Relaxed point defects in BaZnOTe (P63mc)

Each is one defect in a periodic cell, named by the atoms that it adds and removes. Nearby atoms may have rearranged, and its site needn't be the most stable one. Unless it was free, the lattice is the bulk crystal's, which may come from another functional.

Cu in place of one Zn atom (Ba14CuO14Te14Zn13, charge -1), relaxed in r2SCAN:
56
Lattice="2.1611 11.2294 0 -8.6444 7.4862 0 -2.1611 3.7431 12.8083" pbc="T T T"
Ba 0.003 2.465 0.031
Ba -2.158 6.239 0.018
Ba -6.507 6.254 0.034
Ba -4.315 9.984 0.016
Ba 0.031 9.996 0.032
Ba -6.48 13.721 0.02
Ba -2.16 13.728 0.014
O -6.481 18.716 0.573
O -2.173 3.749 0.732
O -4.309 7.499 0.729
O 0.006 7.472 0.733
O -6.466 11.232 0.733
O -2.166 11.241 0.731
O -4.322 14.958 0.733
Cu -6.48 18.723 2.532
Zn -2.113 3.727 2.634
Zn -4.354 7.469 2.632
Zn 0 7.533 2.635
Zn -6.516 11.22 2.636
Zn -2.122 11.207 2.633
Zn -4.3 15.01 2.635
Te -2.163 6.239 3.641
Te -6.519 6.251 3.623
Te -8.644 9.941 3.626
Te -4.33 9.983 3.642
Te 0.035 10.003 3.625
Te -6.481 13.732 3.645
Te -2.153 13.717 3.643
Ba -4.338 4.998 6.346
Ba -6.497 8.722 6.338
Ba -2.155 8.739 6.341
Ba -8.652 12.461 6.346
Ba 0.004 12.471 6.341
Ba -6.493 16.227 6.341
Ba -4.329 12.476 6.363
O -2.173 3.737 7.093
O -4.323 7.493 7.091
O -6.485 11.219 7.089
O -2.164 11.231 7.092
O -8.648 14.964 7.089
O -4.333 14.972 7.093
O -6.488 18.711 7.104
Zn -2.169 3.734 8.988
Zn -4.322 7.491 8.984
Zn -6.484 11.221 8.984
Zn -2.162 11.225 8.986
Zn -8.658 14.961 8.983
Zn -4.321 14.975 8.987
Zn -6.493 18.715 8.997
Te -6.479 8.735 10.027
Te -2.156 8.733 10.028
Te -8.638 12.473 10.019
Te -4.317 12.478 10.025
Te -0.001 12.474 10.027
Te -6.484 16.216 10.024
Te -2.158 16.228 10.022

Cu in place of one Zn atom (Ba14CuO14Te14Zn13, charge +1, atomic moments summing to 1.5 μB), loosely relaxed in r2SCAN:
56
Lattice="2.1611 11.2294 0 -8.6444 7.4862 0 -2.1611 3.7431 12.8083" pbc="T T T"
O -2.16 3.733 0.688
O -4.324 7.471 0.729
O -0.005 7.495 0.701
O -6.482 11.218 0.714
O -2.157 11.23 0.722
O -4.335 14.965 0.693
O -6.473 18.718 0.66
Cu -6.488 18.711 2.523
Zn -2.169 3.704 2.571
Zn -4.343 7.471 2.618
Zn 0.005 7.481 2.586
Zn -6.483 11.189 2.6
Zn -2.155 11.247 2.609
Zn -4.36 14.953 2.576
Te -2.149 6.218 3.638
Te -6.565 6.256 3.616
Te -8.656 9.9 3.615
Te -4.299 9.975 3.65
Te 0.076 10.031 3.631
Te -6.51 13.704 3.642
Te -2.177 13.761 3.64
Ba -4.322 4.999 6.4
Ba -6.481 8.741 6.412
Ba -2.158 8.738 6.39
Ba -8.643 12.479 6.41
Ba -4.324 12.483 6.4
Ba 0.001 12.483 6.415
Ba -6.484 16.226 6.415
O -2.165 3.75 7.11
O -4.316 7.493 7.108
O -6.481 11.232 7.121
O -2.162 11.228 7.105
O -8.647 14.972 7.109
O -4.32 14.979 7.112
O -6.479 18.718 7.131
Zn -2.165 3.756 9
Zn -4.313 7.499 8.997
Zn -6.47 11.237 9.011
Zn -2.157 11.236 8.994
Zn -8.645 14.986 8.999
Zn -4.317 14.988 9.002
Zn -6.473 18.719 9.021
Te -6.468 8.738 10.045
Te -2.157 8.742 10.035
Te -8.637 12.48 10.037
Te -4.312 12.483 10.041
Te 0 12.482 10.04
Te -6.481 16.217 10.048
Te -2.158 16.231 10.038
Ba -2.158 6.259 12.74
Ba -8.622 9.963 12.747
Ba -4.325 9.978 12.781
Ba -6.48 13.712 12.792
Ba -2.173 13.721 12.752
Ba -8.655 17.456 12.771
Ba -4.33 17.461 12.769

Cu in place of one Zn atom (Ba14CuO14Te14Zn13, charge +3), loosely relaxed in r2SCAN:
56
Lattice="2.1611 11.2294 0 -8.6444 7.4862 0 -2.1611 3.7431 12.8083" pbc="T T T"
O -4.304 7.44 0.619
O -0.017 7.558 0.643
O -2.232 11.169 0.678
O -6.406 11.316 0.651
O -4.247 15 0.685
O -1.912 2.394 1.119
O 0.909 12.293 1.184
Zn -0.055 7.43 2.53
Zn -4.421 7.475 2.511
Zn -6.32 11.296 2.527
Zn -2.2 11.169 2.57
Zn -4.39 14.972 2.561
Cu -6.774 18.988 2.742
Zn -2.07 3.336 2.897
Te -2.198 5.997 3.415
Te -6.795 6.436 3.409
Te -4.294 9.909 3.612
Te -0.022 9.942 3.58
Te -6.513 13.761 3.605
Te -8.364 10.016 3.718
Te -2.258 13.693 3.65
Ba -4.298 4.99 6.349
Ba -2.12 8.746 6.385
Ba -8.598 12.501 6.442
Ba -4.306 12.483 6.418
Ba 0.036 12.482 6.404
Ba -6.471 16.249 6.408
Ba -6.423 8.726 6.478
O -2.138 3.759 7.082
O -4.245 7.466 7.098
O -2.127 11.24 7.121
O -8.622 14.983 7.143
O -4.304 15.001 7.091
O -6.451 11.221 7.155
O -6.453 18.736 7.151
Zn -2.151 3.749 8.969
Zn -4.237 7.462 8.982
Zn -6.41 11.208 9.038
Zn -2.134 11.292 9.004
Zn -8.604 14.992 9.03
Zn -4.298 15.031 8.976
Zn -6.465 18.734 9.037
Te -2.128 8.791 10.028
Te -8.601 12.449 10.023
Te -4.282 12.536 10.038
Te -6.451 16.237 10.049
Te -2.114 16.236 10.027
Te -6.389 8.696 10.068
Te 0.023 12.529 10.059
Ba -1.903 6.38 12.509
Ba -8.486 9.882 12.62
Ba -4.279 10.148 12.639
Ba -6.479 13.707 12.69
Ba -2.241 13.799 12.745
Ba -4.354 17.334 12.744
Ba -8.612 17.558 12.711

Cu in place of one Zn atom (Ba14CuO14Te14Zn13, atomic moments summing to 0.8 μB), loosely relaxed in r2SCAN:
56
Lattice="2.1611 11.2294 0 -8.6444 7.4862 0 -2.1611 3.7431 12.8083" pbc="T T T"
Ba -0.001 9.989 0.001
O -6.477 18.711 0.62
O -2.155 3.723 0.69
O -4.302 7.479 0.724
O -0.001 7.483 0.72
O -6.476 11.226 0.708
O -2.173 11.243 0.728
O -4.333 14.98 0.706
Cu -6.452 18.759 2.522
Zn -2.153 3.692 2.579
Zn -4.328 7.463 2.618
Zn -0.007 7.522 2.613
Zn -6.49 11.202 2.6
Zn -2.155 11.214 2.623
Zn -4.353 15.004 2.595
Te -2.146 6.193 3.631
Te -6.542 6.297 3.611
Te -8.631 9.909 3.62
Te -4.325 9.971 3.645
Te 0.032 10.025 3.618
Te -6.501 13.717 3.635
Te -2.185 13.75 3.633
Ba -4.329 4.994 6.384
Ba -6.483 8.735 6.402
Ba -2.152 8.741 6.36
Ba -8.643 12.471 6.394
Ba -4.328 12.48 6.39
Ba 0 12.471 6.382
Ba -6.489 16.23 6.381
O -2.167 3.739 7.103
O -4.313 7.49 7.099
O -6.481 11.229 7.126
O -2.165 11.229 7.102
O -8.645 14.968 7.101
O -4.329 14.976 7.113
O -6.483 18.716 7.128
Zn -2.17 3.733 8.999
Zn -4.317 7.489 8.993
Zn -6.475 11.229 9.022
Zn -2.164 11.228 8.996
Zn -8.655 14.977 8.995
Zn -4.325 14.973 9.009
Zn -6.487 18.713 9.023
Te -6.47 8.733 10.039
Te -2.156 8.738 10.029
Te -8.64 12.48 10.029
Te -4.31 12.48 10.042
Te -0.002 12.475 10.036
Te -6.482 16.216 10.039
Te -2.157 16.225 10.029
Ba -2.147 6.225 12.764
Ba -8.637 9.992 12.779
Ba -4.312 9.973 12.796
Ba -6.473 13.719 12.802
Ba -8.65 17.466 12.794
Ba -4.333 17.467 12.792

Cu in place of one Zn atom (Ba14CuO14Te14Zn13, charge +2, atomic moments summing to 0.7 μB), loosely relaxed in r2SCAN:
56
Lattice="2.1611 11.2294 0 -8.6444 7.4862 0 -2.1611 3.7431 12.8083" pbc="T T T"
O -4.292 7.437 0.6
O -0.002 7.562 0.663
O -2.239 11.15 0.71
O -6.419 11.312 0.682
O -4.233 14.987 0.668
O -1.9 2.469 1.095
O 0.889 12.334 1.153
Zn -4.393 7.441 2.508
Zn -0.011 7.457 2.564
Zn -2.202 11.153 2.617
Zn -6.359 11.297 2.573
Zn -4.361 15.037 2.562
Cu -6.773 19.017 2.742
Zn -2.067 3.37 2.899
Te -2.193 6.026 3.397
Te -6.755 6.412 3.375
Te -4.32 9.89 3.609
Te -0.021 9.947 3.598
Te -2.256 13.688 3.64
Te -6.478 13.762 3.604
Te -8.411 10.044 3.779
Ba -4.305 4.986 6.324
Ba -6.438 8.717 6.449
Ba -2.127 8.741 6.36
Ba -8.608 12.496 6.421
Ba -4.316 12.473 6.392
Ba 0.032 12.478 6.386
Ba -6.474 16.245 6.381
O -2.149 3.757 7.08
O -4.254 7.461 7.088
O -6.456 11.214 7.15
O -2.137 11.233 7.108
O -8.623 14.987 7.135
O -4.307 14.992 7.08
O -6.46 18.727 7.149
Zn -2.164 3.746 8.967
Zn -4.247 7.455 8.973
Zn -6.415 11.2 9.033
Zn -2.141 11.29 8.991
Zn -8.604 14.986 9.022
Zn -4.301 15.02 8.967
Zn -6.465 18.726 9.036
Te -2.129 8.784 10.021
Te -8.601 12.442 10.01
Te -4.283 12.53 10.039
Te -6.449 16.228 10.049
Te -2.122 16.23 10.025
Te -6.385 8.691 10.071
Te 0.021 12.523 10.059
Ba -1.892 6.372 12.511
Ba -8.477 9.874 12.623
Ba -4.256 10.142 12.662
Ba -6.491 13.707 12.727
Ba -8.604 17.551 12.745
Ba -2.233 13.811 12.78
Ba -4.343 17.312 12.769
